Relaxed structures from a DFT study of an O vacancy near the interface of amorphous Al2O3 on amorphous InGaZnO4

They can include metastable forms and reference structures, such as a clean host or a free molecule. Learned potentials proposed many of the starting structures, and made any amorphous part.

A reaction's end (Al52Ga20H2In20O157Zn20, charge +2), relaxed in r2SCAN:
271
Lattice="11 0 0 0 11 0 0 0 25.6374" pbc="T T T"
O 0.276 9.916 0.236
Ga 8.269 3.73 0.328
O 7.566 9.479 0.268
O 5.561 7.136 0.397
In 2.556 3.93 0.475
Zn 6.947 0.266 0.699
Zn 3.576 0.529 0.679
Ga 5.669 5.303 1.032
O 8.893 5.335 1.059
In 3.521 7.486 1.107
O 1.363 7.718 1.14
In 9.417 9.094 1.081
O 5.95 3.272 1.162
In 10.91 6.133 1.181
O 3.819 5.357 1.321
O 3.128 2.21 1.624
O 9.097 2.658 1.614
O 3.336 9.8 1.582
O 0.429 0.966 1.744
Zn 10.994 2.887 1.656
Zn 1.46 9.656 1.85
O 0.903 4.483 2.185
O 5.805 0.311 2.34
O 9.631 7.529 2.545
O 8.786 10.621 2.458
Ga 5.796 2.143 2.558
O 6.365 5.626 2.813
Zn 8.407 5.815 2.939
Ga 10.364 0.314 3.085
O 4.303 7.7 3.077
Ga 2.85 2.036 3.421
Zn 8.847 2.889 3.513
O 0.38 9.728 3.496
In 4.264 9.889 3.477
O 1.044 6.73 3.72
O 7.152 2.099 3.819
O 4.596 2.713 3.87
Zn 4.98 4.725 3.945
Ga 1.33 4.884 3.972
Ga 10.718 7.982 3.992
O 2.897 0.369 4.135
In 7.367 10.932 4.136
O 9.318 4.579 4.242
O 1.635 3.014 4.342
Zn 2.867 7.134 4.274
In 6.021 7.341 4.322
O 10.097 1.479 4.481
O 6.01 9.406 4.458
O 3.199 5.206 4.562
O 7.913 6.921 5.022
Zn 1.592 10.21 5.026
O 2.952 8.851 5.122
Ga 5.727 2.441 5.48
O 6.164 4.257 5.505
O 8.751 10.055 5.474
Zn 0.128 2.938 5.644
O 10.645 8.13 5.798
O 6.594 0.911 5.949
O 0.834 4.893 5.893
In 8.253 5.007 5.958
O 5.056 6.836 6.152
In 2.791 4.046 6.364
In 9.745 0.548 6.471
O 4.148 2.331 6.566
In 8.648 8.248 6.615
Zn 0.264 6.513 6.734
O 0.791 10.743 6.715
In 3.844 8.294 6.935
O 9.723 2.628 7.026
Zn 2.743 0.925 7.085
O 1.496 2.507 7.151
O 4.138 10.399 7.33
Zn 5.626 5.388 7.387
O 9.38 6.304 7.396
O 1.723 7.655 7.608
In 6.317 10.841 7.68
O 7.405 4.43 7.792
O 7.024 8.84 7.842
Ga 0.768 9.26 7.847
O 3.975 4.503 8.032
O 8.412 0.418 8.136
In 8.08 2.557 8.498
Ga 4.394 2.708 8.523
O 6.063 1.871 8.64
O 10.085 9.032 8.633
In 0.24 3.045 8.756
Zn 8.52 5.512 9.024
O 4.163 8.301 9.036
O 3.296 1.186 9.114
Ga 3.819 10.2 9.234
O 5.912 6.074 9.318
O 1.901 9.774 9.289
O 10.882 1.168 9.614
O 9.445 3.819 9.631
Zn 2.248 7.599 9.579
In 6.269 8.113 9.649
O 5.614 10.402 9.902
O 1.703 3.842 9.995
In 9.318 10.904 9.967
Zn 1.594 0.53 10.054
Ga 9.973 7.88 10.145
O 8.311 7.027 10.268
O 4.565 3.378 10.374
Ga 4.684 5.242 10.38
O 0.494 6.926 10.397
Zn 6.088 1.398 10.568
O 8.056 1.514 10.595
O 3.183 6.378 10.8
Ga 2.901 2.931 11.156
O 9.703 9.359 11.306
In 1.238 5.282 11.555
O 3.329 9.329 11.607
O 2.209 1.318 11.685
In 9.255 2.842 11.657
O 5.859 8.413 11.906
Zn 7.531 6.199 11.984
Ga 4.204 7.447 12.001
Zn 5.027 10.299 12.042
O 5.395 5.871 12.101
O 5.24 1.198 12.253
O 10.986 3.677 12.263
O 8.072 4.427 12.407
O 2.866 4.155 12.508
O 10.184 1.038 12.77
Ga 0.999 1.254 13.037
Ga 2.176 9.16 13.031
Ga 9.729 8.953 13.106
O 8.253 7.751 13.245
O 0.509 8.293 13.341
Zn 4.405 4.675 13.44
O 0.738 5.597 13.636
O 3.262 7.667 13.571
Ga 6.625 8.434 13.717
Ga 5.98 1.829 13.784
O 7.809 2.067 13.931
O 1.643 10.693 13.918
Al 0.124 3.997 14.038
O 6.017 10.139 13.987
O 5.884 3.66 14.094
Al 7.749 3.962 14.084
O 1.023 2.485 14.359
Al 0.7 7.006 14.591
O 9.501 9.94 14.641
In 9.449 1.083 14.783
O 9.493 3.824 14.804
O 7.434 5.54 15.017
O 4.139 5.736 15.288
O 5.739 7.675 15.266
O 3.495 9.508 15.31
O 5.101 1.281 15.378
Al 3.704 7.574 15.37
Al 4.989 10.502 15.351
O 10.227 7.221 15.522
O 2.018 6.883 15.725
Al 1.985 10.427 15.678
Al 5.816 5.661 15.848
O 3.092 3.435 15.875
Al 8.66 6.475 15.975
Al 1.457 2.535 16.113
O 0.705 4.29 16.093
Al 2.477 5.112 16.095
Al 9.893 8.932 16.075
H 8.266 0.272 16.323
O 2.266 0.984 16.347
Al 4.582 2.706 16.441
O 8.239 8.227 16.388
O 0.56 9.589 16.384
O 10.579 1.889 16.486
Al 9.887 3.627 16.629
O 5.74 4.058 16.791
Al 6.558 8.236 16.938
O 5.561 9.824 16.899
O 8.128 2.826 17.08
O 8.955 5.164 17.148
O 3.991 7.649 17.35
O 6.647 6.371 17.356
Al 7.318 4.316 17.569
H 6.139 0.093 17.686
Al 8.103 1.211 17.666
O 2.762 10.149 17.784
O 2.552 5.249 17.878
O 4.284 1.874 17.979
Al 4.21 9.265 17.974
O 1.568 2.593 18.091
Al 1.039 9.556 18.146
Al 2.624 1.019 18.219
O 6.567 0.645 18.389
O 10.318 3.517 18.483
Al 2.823 6.866 18.477
Al 1.181 4.324 18.647
O 1.426 7.913 18.631
O 10.233 9.094 18.569
Al 10.915 1.818 18.671
O 6.732 8.472 18.718
O 0.878 0.225 18.83
O 9.347 0.84 18.817
O 0.124 5.739 18.895
Al 7.213 6.758 19.122
Al 9.466 5.034 19.225
O 7.517 4.675 19.288
O 8.946 6.821 19.32
Al 10.702 7.419 19.29
Al 5.068 1.492 19.549
O 4.57 9.379 19.691
Al 9.478 10.284 19.667
O 3.349 0.814 19.986
Al 6.34 9.726 19.991
O 3.54 6.706 20.103
O 6 2.787 20.434
O 1.872 4.237 20.362
O 6.032 6.32 20.361
O 0.435 1.928 20.467
O 8.003 10.036 20.496
Al 0.935 0.212 20.732
O 5.793 0.353 20.772
Al 6.211 4.566 20.753
O 1.917 9.694 20.773
O 9.777 4.702 20.957
O 0.06 7.454 21.03
Al 3.618 10.251 20.998
Al 2.941 5.418 21.127
O 10.39 10.425 21.124
Al 4.953 7.462 21.218
Al 1.282 3.003 21.5
O 6.247 8.721 21.558
O 4.392 4.518 21.655
Al 6.676 1.642 21.78
Al 0.044 5.774 21.841
Al 1.597 8.159 21.782
O 3.57 8.468 22.019
O 8.299 2.355 22.243
O 1.829 6.301 22.181
Al 7.661 9.611 22.186
O 7.187 4.836 22.288
Al 8.878 4.209 22.416
O 1.035 0.434 22.533
O 2.671 2.452 22.509
O 0.449 4.002 22.66
O 3.911 10.975 22.713
Al 4.159 3.292 22.896
Al 10.621 10.249 22.905
O 7.058 0.108 23.01
O 5.08 6.712 23.033
O 9.099 9.076 23.048
O 5.61 2.292 23.1
O 9.758 5.93 23.11
Al 2.493 0.849 23.304
O 0.765 8.852 23.293
Al 6.517 5.825 23.608
Al 4.117 8.091 23.654
Al 5.39 10.953 23.72
Al 9.261 7.447 23.796
Al 8.729 1.736 23.869
O 10.028 0.555 24.192
O 9.322 3.544 24.217
O 7.528 7.203 24.153
O 5.36 9.232 24.264
Al 0.098 3.947 24.354
O 4.076 3.489 24.653
O 2.817 8.015 24.775
O 2.172 0.525 24.963
Al 5.736 2.692 25.005
O 6.571 4.648 24.981
Al 1.025 8.383 25.03
O 5.22 0.862 25.248
O 7.516 1.988 25.166
O 0.982 5.173 25.226
Al 6.548 8.281 25.186
O 10.244 7.656 25.256
O 0.626 2.59 25.354
Al 0.468 0.75 25.512

A reaction's end (Al52Ga20H2In20O157Zn20, charge +2), relaxed in r2SCAN:
271
Lattice="11 0 0 0 11 0 0 0 25.6374" pbc="T T T"
O 0.246 9.91 0.231
Ga 8.264 3.72 0.308
O 7.549 9.478 0.269
O 5.547 7.146 0.392
In 2.532 3.941 0.487
Zn 6.905 0.257 0.695
Zn 3.531 0.539 0.666
Ga 5.652 5.311 1.02
O 8.881 5.33 1.04
In 3.509 7.501 1.099
O 1.35 7.717 1.123
In 9.399 9.089 1.073
O 5.911 3.279 1.164
In 10.894 6.131 1.153
O 3.803 5.37 1.323
O 3.096 2.209 1.633
O 9.077 2.661 1.617
O 3.309 9.822 1.597
O 0.396 0.958 1.743
Zn 10.978 2.885 1.657
Zn 1.432 9.655 1.838
O 0.889 4.489 2.177
O 5.796 0.312 2.358
O 9.624 7.521 2.532
O 8.77 10.604 2.474
Ga 5.779 2.146 2.554
O 6.356 5.64 2.8
Zn 8.397 5.807 2.917
Ga 10.345 0.307 3.093
O 4.294 7.72 3.071
Ga 2.842 2.038 3.433
Zn 8.84 2.892 3.515
O 0.371 9.726 3.498
In 4.242 9.904 3.49
O 1.043 6.734 3.717
O 7.135 2.114 3.82
O 4.587 2.722 3.871
Zn 4.977 4.732 3.929
Ga 1.32 4.893 3.968
Ga 10.707 7.976 3.98
In 7.353 10.938 4.138
O 2.889 0.388 4.196
O 9.319 4.587 4.231
O 1.62 3.028 4.333
Zn 2.864 7.14 4.268
In 6.013 7.355 4.308
O 10.086 1.479 4.488
O 5.987 9.421 4.481
O 3.197 5.213 4.555
O 7.904 6.933 5.009
Zn 1.562 10.196 5.043
O 2.936 8.851 5.13
Ga 5.757 2.463 5.466
O 6.175 4.284 5.491
O 8.734 10.066 5.485
Zn 0.141 2.936 5.642
O 10.633 8.134 5.785
O 0.842 4.91 5.907
In 8.263 5.025 5.948
O 6.638 0.946 5.968
O 5.052 6.848 6.143
In 2.809 4.073 6.365
In 9.739 0.552 6.48
O 4.183 2.366 6.559
In 8.636 8.251 6.593
Zn 0.27 6.539 6.738
O 0.774 10.744 6.734
In 3.847 8.306 6.933
Zn 2.798 0.944 7.033
O 9.748 2.64 7.031
O 1.529 2.517 7.141
O 4.171 10.411 7.31
Zn 5.643 5.404 7.367
O 9.374 6.33 7.392
O 1.712 7.681 7.639
In 6.357 10.854 7.684
O 7.419 4.44 7.784
O 7.042 8.849 7.847
Ga 0.774 9.291 7.902
O 3.998 4.526 8.04
O 8.445 0.431 8.172
In 8.102 2.574 8.497
Ga 4.424 2.728 8.517
O 6.086 1.886 8.653
In 0.265 3.09 8.726
O 10.116 9.076 8.735
Zn 8.504 5.561 9.019
O 4.175 8.316 9.031
O 3.33 1.209 9.074
Ga 3.846 10.223 9.209
O 5.957 6.101 9.302
O 1.938 9.819 9.306
O 10.903 1.24 9.646
O 9.474 3.874 9.612
Zn 2.272 7.623 9.602
In 6.286 8.142 9.661
O 5.632 10.407 9.899
Zn 1.634 0.604 9.999
O 1.697 3.901 10.003
In 9.366 10.941 10.028
Ga 9.987 7.926 10.246
O 8.336 7.042 10.315
O 4.579 3.41 10.379
Ga 4.721 5.271 10.353
O 0.527 6.99 10.48
Zn 6.116 1.405 10.573
O 8.081 1.563 10.595
O 3.214 6.377 10.798
Ga 2.911 3.004 11.148
O 9.683 9.398 11.404
O 2.284 1.36 11.646
In 9.316 2.902 11.59
In 1.239 5.319 11.597
O 3.339 9.302 11.624
O 5.876 8.414 11.92
Zn 7.561 6.208 12.019
Ga 4.22 7.443 12.014
Zn 5.022 10.293 12.047
O 5.426 5.869 12.097
O 5.275 1.18 12.251
O 0.045 3.651 12.303
O 8.125 4.429 12.427
O 10.226 1.008 12.646
O 2.844 4.173 12.555
Ga 1.038 1.276 12.945
Ga 2.173 9.136 13.037
Ga 9.717 9.045 13.232
O 8.28 7.795 13.319
Zn 4.437 4.664 13.421
O 0.483 8.34 13.434
O 3.239 7.624 13.566
O 0.64 5.634 13.654
Ga 6.627 8.44 13.738
Ga 6.004 1.775 13.799
O 1.658 10.72 13.855
O 7.826 2.011 14.011
O 5.906 3.62 14.046
O 6.014 10.143 14.003
Al 7.748 3.926 14.082
Al 0.127 4.004 14.087
O 0.903 2.386 14.382
In 9.637 1.198 14.671
Al 0.665 7.024 14.651
O 9.48 3.74 14.83
O 9.499 10.041 14.815
O 7.443 5.521 15
O 5.728 7.625 15.242
O 4.133 5.712 15.275
O 3.482 9.499 15.268
O 5.086 1.271 15.38
Al 3.698 7.56 15.365
Al 4.981 10.491 15.373
O 10.232 7.222 15.642
Al 1.989 10.439 15.605
O 2.02 6.855 15.731
O 3.077 3.408 15.841
Al 5.818 5.672 15.82
O 0.696 4.259 16.04
Al 8.636 6.474 15.996
Al 1.46 2.515 16.114
Al 2.491 5.094 16.081
O 2.267 0.966 16.336
Al 9.913 8.932 16.255
O 0.637 9.558 16.35
H 8.009 0.115 16.432
Al 4.573 2.693 16.438
O 8.21 8.226 16.372
O 10.552 1.852 16.527
Al 9.857 3.578 16.657
H 7.344 10.902 16.732
O 5.722 4.062 16.751
Al 6.544 8.22 16.938
O 5.571 9.757 16.856
O 8.912 5.095 17.124
O 8.007 2.723 17.195
O 6.653 6.358 17.348
O 3.988 7.648 17.343
Al 7.272 4.306 17.575
O 2.82 10.158 17.803
O 2.546 5.229 17.866
O 4.277 1.91 17.992
Al 4.266 9.267 17.983
Al 7.822 1.305 18.129
O 1.553 2.581 18.066
Al 1.114 9.551 18.096
Al 2.644 1.013 18.209
O 10.183 9.066 18.393
O 10.279 3.476 18.481
Al 2.822 6.857 18.456
Al 10.894 1.773 18.616
O 1.409 7.901 18.601
O 6.439 0.497 18.708
Al 1.189 4.3 18.655
O 6.755 8.483 18.715
O 0.862 0.191 18.788
O 9.321 0.772 18.77
O 0.105 5.7 18.837
Al 7.206 6.777 19.127
Al 9.446 5.008 19.215
Al 10.712 7.381 19.231
O 7.503 4.661 19.291
O 8.949 6.807 19.278
Al 5.05 1.44 19.567
Al 9.478 10.216 19.622
O 4.587 9.354 19.708
Al 6.349 9.876 19.896
O 3.313 0.822 19.979
O 3.518 6.704 20.085
O 6.012 6.315 20.343
O 0.424 1.901 20.422
O 6.01 2.759 20.436
O 1.855 4.231 20.364
O 8.004 10.131 20.505
Al 0.957 0.187 20.693
Al 6.191 4.559 20.757
O 1.964 9.699 20.764
O 9.767 4.698 20.942
O 5.621 0.329 20.965
O 0.079 7.438 20.97
Al 3.679 10.286 21.023
O 10.435 10.327 21.048
Al 2.939 5.419 21.125
Al 4.962 7.525 21.159
Al 1.248 2.979 21.484
O 6.271 8.739 21.515
O 4.378 4.496 21.648
Al 6.626 1.644 21.814
Al 0.038 5.773 21.828
Al 1.613 8.163 21.753
O 3.578 8.464 22.01
O 8.268 2.347 22.229
O 1.819 6.297 22.177
Al 7.633 9.634 22.17
O 7.178 4.833 22.279
Al 8.867 4.197 22.407
O 0.984 0.442 22.501
O 2.635 2.444 22.508
O 0.414 3.981 22.643
O 3.841 10.954 22.784
Al 4.118 3.288 22.906
Al 10.604 10.23 22.861
O 5.081 6.712 23.018
O 9.082 9.075 23.011
O 7.076 0.132 23.06
O 5.576 2.3 23.125
O 9.751 5.938 23.085
Al 2.43 0.844 23.31
O 0.754 8.844 23.266
Al 6.506 5.825 23.596
Al 4.118 8.084 23.64
Al 5.363 10.961 23.72
Al 9.247 7.452 23.774
Al 8.666 1.686 23.85
O 9.994 0.535 24.172
O 9.291 3.536 24.201
O 7.524 7.196 24.154
O 5.362 9.233 24.247
Al 0.07 3.928 24.341
O 4.035 3.489 24.662
O 2.812 8.029 24.764
O 2.113 0.524 24.968
Al 5.705 2.701 25.016
O 6.542 4.648 24.974
Al 1.014 8.386 25.009
O 7.488 1.994 25.174
O 0.961 5.157 25.207
O 10.232 7.656 25.235
Al 6.54 8.28 25.173
O 5.194 0.861 25.261
O 0.578 2.58 25.355
Al 0.413 0.744 25.508

A reaction's end (Al52Ga20H2In20O157Zn20, charge +2), relaxed in r2SCAN:
271
Lattice="11 0 0 0 11 0 0 0 25.6374" pbc="T T T"
O 7.575 9.476 0.225
O 0.272 9.908 0.242
Ga 8.292 3.75 0.314
In 2.57 3.943 0.504
O 5.675 7.171 0.621
Zn 6.97 0.251 0.715
Zn 3.548 0.53 0.683
Ga 5.687 5.295 1.074
O 8.954 5.334 1.081
In 3.563 7.504 1.097
O 1.383 7.714 1.148
In 9.408 9.081 1.058
O 5.866 3.236 1.178
In 10.94 6.138 1.174
O 3.835 5.374 1.339
O 3.091 2.195 1.648
O 9.083 2.668 1.614
Zn 10.987 2.894 1.648
O 3.322 9.817 1.616
O 0.402 0.967 1.744
Zn 1.445 9.635 1.855
O 0.921 4.48 2.189
O 5.811 0.287 2.369
O 8.756 10.618 2.44
O 9.624 7.545 2.547
Ga 5.766 2.123 2.572
O 6.38 5.575 2.862
Zn 8.428 5.819 2.935
Ga 10.333 0.311 3.07
O 4.272 7.702 3.104
Ga 2.829 2.027 3.442
Zn 8.824 2.895 3.505
O 0.362 9.736 3.502
In 4.239 9.887 3.509
O 1.012 6.722 3.747
O 7.128 2.109 3.832
O 4.575 2.702 3.892
Zn 4.955 4.712 3.951
Ga 1.314 4.88 3.985
Ga 10.696 7.993 3.997
In 7.335 10.922 4.12
O 2.894 0.381 4.211
O 9.333 4.569 4.252
Zn 2.836 7.135 4.278
In 6.008 7.331 4.297
O 1.615 3.015 4.354
O 10.073 1.474 4.472
O 5.981 9.399 4.501
O 3.182 5.205 4.584
O 7.906 6.921 5.003
Zn 1.556 10.211 5.039
O 2.913 8.849 5.142
O 8.725 10.042 5.448
Ga 5.737 2.445 5.478
O 6.149 4.266 5.52
Zn 0.119 2.93 5.637
O 10.631 8.146 5.81
O 0.829 4.89 5.928
In 8.244 5.013 5.943
O 6.608 0.919 5.961
O 5.055 6.846 6.148
In 9.716 0.538 6.435
In 2.789 4.059 6.388
O 4.163 2.356 6.585
In 8.617 8.244 6.586
Zn 0.251 6.523 6.731
O 0.75 10.747 6.728
In 3.845 8.303 6.929
Zn 2.774 0.927 7.05
O 9.74 2.61 7.028
O 1.512 2.489 7.144
O 4.139 10.41 7.332
Zn 5.629 5.386 7.355
O 9.359 6.323 7.386
O 1.707 7.664 7.62
In 6.318 10.844 7.68
O 7.409 4.425 7.781
O 7.031 8.85 7.848
Ga 0.749 9.263 7.851
O 8.421 0.421 8.13
O 3.986 4.52 8.068
In 8.083 2.556 8.475
Ga 4.4 2.708 8.529
O 6.069 1.874 8.646
In 0.249 3.051 8.724
O 10.085 9.06 8.691
Zn 8.5 5.536 9.004
O 4.16 8.315 9.034
O 3.296 1.193 9.119
Ga 3.817 10.214 9.239
O 5.934 6.09 9.285
O 1.893 9.798 9.287
O 9.455 3.846 9.586
Zn 2.244 7.628 9.574
In 6.27 8.125 9.648
O 10.851 1.254 9.757
O 5.617 10.407 9.903
Zn 1.583 0.554 10.035
O 1.706 3.873 9.961
In 9.324 10.892 9.954
Ga 9.966 7.9 10.195
Ga 4.671 5.249 10.3
O 8.316 7.021 10.29
O 4.564 3.379 10.381
O 0.502 6.967 10.425
Zn 6.099 1.408 10.565
O 8.065 1.51 10.594
O 3.191 6.389 10.774
Ga 2.879 2.952 11.132
O 9.687 9.38 11.358
In 9.334 2.848 11.542
In 1.262 5.321 11.534
O 3.343 9.344 11.599
O 2.197 1.341 11.68
O 5.874 8.415 11.908
O 5.408 5.875 12.043
Zn 7.515 6.147 11.962
Ga 4.217 7.453 11.979
Zn 5.057 10.293 12.053
O 0.03 3.685 12.211
O 5.315 1.181 12.272
O 8.108 4.36 12.38
O 2.846 4.171 12.493
O 10.13 1.094 12.828
Ga 0.971 1.282 13.017
Ga 2.179 9.169 13.014
Ga 9.725 8.946 13.159
O 8.272 7.72 13.266
Zn 4.41 4.689 13.371
O 0.51 8.305 13.364
O 3.257 7.665 13.542
O 0.732 5.617 13.627
Ga 6.644 8.418 13.719
Ga 5.968 1.842 13.816
O 1.62 10.715 13.878
O 5.895 3.678 13.973
Al 0.123 4.009 13.966
O 6.051 10.127 13.998
Al 7.762 3.982 14.065
O 1.023 2.515 14.341
O 7.735 2.108 14.393
Al 0.698 7.016 14.604
O 9.498 9.901 14.725
In 9.468 1.013 14.844
O 9.521 3.909 14.789
O 7.416 5.552 14.957
O 4.121 5.732 15.233
O 5.736 7.627 15.238
Al 3.708 7.589 15.339
O 3.501 9.53 15.261
O 5.064 1.283 15.377
Al 5.029 10.495 15.371
O 10.253 7.194 15.588
Al 1.994 10.444 15.621
O 2.028 6.89 15.721
O 3.081 3.43 15.841
Al 5.802 5.697 15.787
Al 8.662 6.441 15.922
Al 1.465 2.541 16.088
O 0.732 4.316 16.103
Al 2.502 5.116 16.051
H 7.524 2.457 16.204
Al 9.897 8.903 16.211
O 2.246 0.986 16.338
O 0.601 9.588 16.345
H 8.187 0.168 16.441
Al 4.554 2.704 16.431
O 8.226 8.159 16.372
O 10.544 1.935 16.455
Al 10.041 3.729 16.583
O 5.721 4.07 16.69
Al 6.564 8.217 16.941
O 5.578 9.741 16.855
O 8.865 5.057 17.074
O 7.764 2.616 17.152
O 3.979 7.665 17.308
O 6.617 6.328 17.362
Al 7.219 4.369 17.592
Al 7.863 0.953 17.847
O 2.582 5.237 17.834
O 2.8 10.166 17.793
Al 4.25 9.28 17.944
O 4.285 1.925 17.978
O 1.53 2.599 18.069
Al 1.068 9.569 18.091
Al 2.631 1.034 18.205
O 10.19 3.463 18.439
Al 2.784 6.879 18.379
O 10.179 9.069 18.428
O 1.384 7.914 18.564
O 6.449 0.429 18.691
Al 10.863 1.802 18.657
Al 1.258 4.32 18.652
O 6.769 8.463 18.721
O 0.864 0.207 18.804
O 9.317 0.794 18.795
O 0.115 5.674 18.825
Al 7.215 6.755 19.142
Al 9.454 4.974 19.238
Al 10.712 7.372 19.235
O 7.49 4.663 19.301
O 8.96 6.771 19.276
Al 5.104 1.462 19.526
Al 9.503 10.244 19.648
O 4.583 9.288 19.7
O 3.328 0.853 19.946
Al 6.391 9.903 19.862
O 3.484 6.721 19.992
O 5.974 6.338 20.34
O 0.45 1.92 20.437
O 1.901 4.243 20.356
O 6.001 2.758 20.465
O 8.025 10.125 20.523
Al 0.994 0.195 20.712
Al 6.155 4.576 20.806
Al 4.883 7.711 20.817
O 2.052 9.725 20.818
O 5.577 0.308 20.924
O 9.79 4.675 20.953
O 0.115 7.432 20.963
Al 3.75 10.4 21.01
Al 2.969 5.461 21.108
O 10.48 10.324 21.059
Al 1.302 2.99 21.491
O 6.254 8.725 21.482
O 4.392 4.534 21.643
Al 6.612 1.626 21.847
Al 0.066 5.767 21.839
Al 1.656 8.163 21.771
O 3.627 8.3 22.017
O 1.838 6.291 22.176
Al 7.619 9.597 22.172
O 8.274 2.323 22.258
O 7.195 4.836 22.299
Al 8.874 4.177 22.408
O 1.011 0.463 22.516
O 2.692 2.448 22.508
O 0.464 3.987 22.649
O 3.865 10.925 22.794
Al 4.149 3.342 22.935
Al 10.624 10.231 22.872
O 7.005 0.084 23.029
O 9.091 9.067 23.005
O 5.613 2.367 23.142
O 9.781 5.934 23.088
Al 2.467 0.85 23.322
O 0.777 8.846 23.271
O 5.032 6.461 23.5
Al 6.574 5.761 23.697
Al 4.145 7.925 23.651
Al 9.28 7.449 23.782
Al 5.358 10.838 23.772
Al 8.717 1.715 23.884
O 10.017 0.527 24.18
O 9.324 3.537 24.203
O 7.576 7.165 24.192
Al 0.108 3.935 24.345
O 5.364 9.128 24.261
O 4.065 3.474 24.695
O 2.829 8.036 24.78
O 2.141 0.526 24.977
Al 5.723 2.644 25.035
Al 1.046 8.387 25.022
O 6.681 4.605 25.08
O 7.514 1.953 25.189
O 0.998 5.154 25.223
O 10.273 7.654 25.238
Al 6.56 8.223 25.209
O 5.208 0.813 25.26
O 0.592 2.576 25.354
Al 0.441 0.742 25.515
